Relaxed structures: RbHI2

In RbHI2, a fraction x of the Rb atoms was replaced by K. Every composition used one cell of 8 atoms with 2 of these sites, and the atoms and the lattice relaxed.

RbHI2 (I4/mcm), relaxed in LDA (GPAW):
{"group": "I4/mcm", "cell": {"a": 7.864, "c": 8.67}, "sites": [["H", "4d", 0, 0.5, 0], ["I", "8h", 0.1716, 0.3284, 0], ["Rb", "4a", 0, 0, 0.25]]}

RbHI2 (I4/mcm), relaxed in BEEF-vdW (VASP):
{"group": "I4/mcm", "cell": {"a": 8.427, "c": 9.273}, "sites": [["H", "4d", 0, 0.5, 0], ["I", "8h", 0.1618, 0.3382, 0], ["Rb", "4a", 0, 0, 0.25]]}

RbHI2 (I4/mcm), relaxed in r2SCAN+D3(BJ)-ATM (our DFT code):
{"group": "I4/mcm", "cell": {"a": 8.15, "c": 8.89}, "sites": [["H", "4d", 0, 0.5, 0], ["I", "8h", 0.1657, 0.3343, 0], ["Rb", "4a", 0, 0, 0.25]]}

KRbH2I4 (I422), relaxed in LDA (GPAW):
{"group": "I422", "cell": {"a": 7.805, "c": 8.434}, "sites": [["H", "4d", 0, 0.5, 0.25], ["I", "8j", 0.1728, 0.3272, 0.75], ["K", "2b", 0, 0, 0.5], ["Rb", "2a", 0, 0, 0]]}

KRbH2I4 (I422), relaxed in BEEF-vdW (VASP):
{"group": "I422", "cell": {"a": 8.33, "c": 9.072}, "sites": [["H", "4d", 0, 0.5, 0.25], ["I", "8j", 0.1637, 0.3363, 0.75], ["K", "2b", 0, 0, 0.5], ["Rb", "2a", 0, 0, 0]]}

KRbH2I4 (I422), relaxed in r2SCAN+D3(BJ)-ATM (our DFT code):
{"group": "I422", "cell": {"a": 8.078, "c": 8.682}, "sites": [["H", "4d", 0, 0.5, 0.25], ["I", "8j", 0.1671, 0.3329, 0.75], ["K", "2b", 0, 0, 0.5], ["Rb", "2a", 0, 0, 0]]}

KHI2 (I4/mcm), relaxed in LDA (GPAW):
{"group": "I4/mcm", "cell": {"a": 7.731, "c": 8.181}, "sites": [["H", "4d", 0, 0.5, 0], ["I", "8h", 0.1743, 0.3257, 0], ["K", "4a", 0, 0, 0.25]]}

KHI2 (I4/mcm), relaxed in r2SCAN+D3(BJ)-ATM (our DFT code):
{"group": "I4/mcm", "cell": {"a": 7.992, "c": 8.454}, "sites": [["H", "4d", 0, 0.5, 0], ["I", "8h", 0.1688, 0.3312, 0], ["K", "4a", 0, 0, 0.25]]}
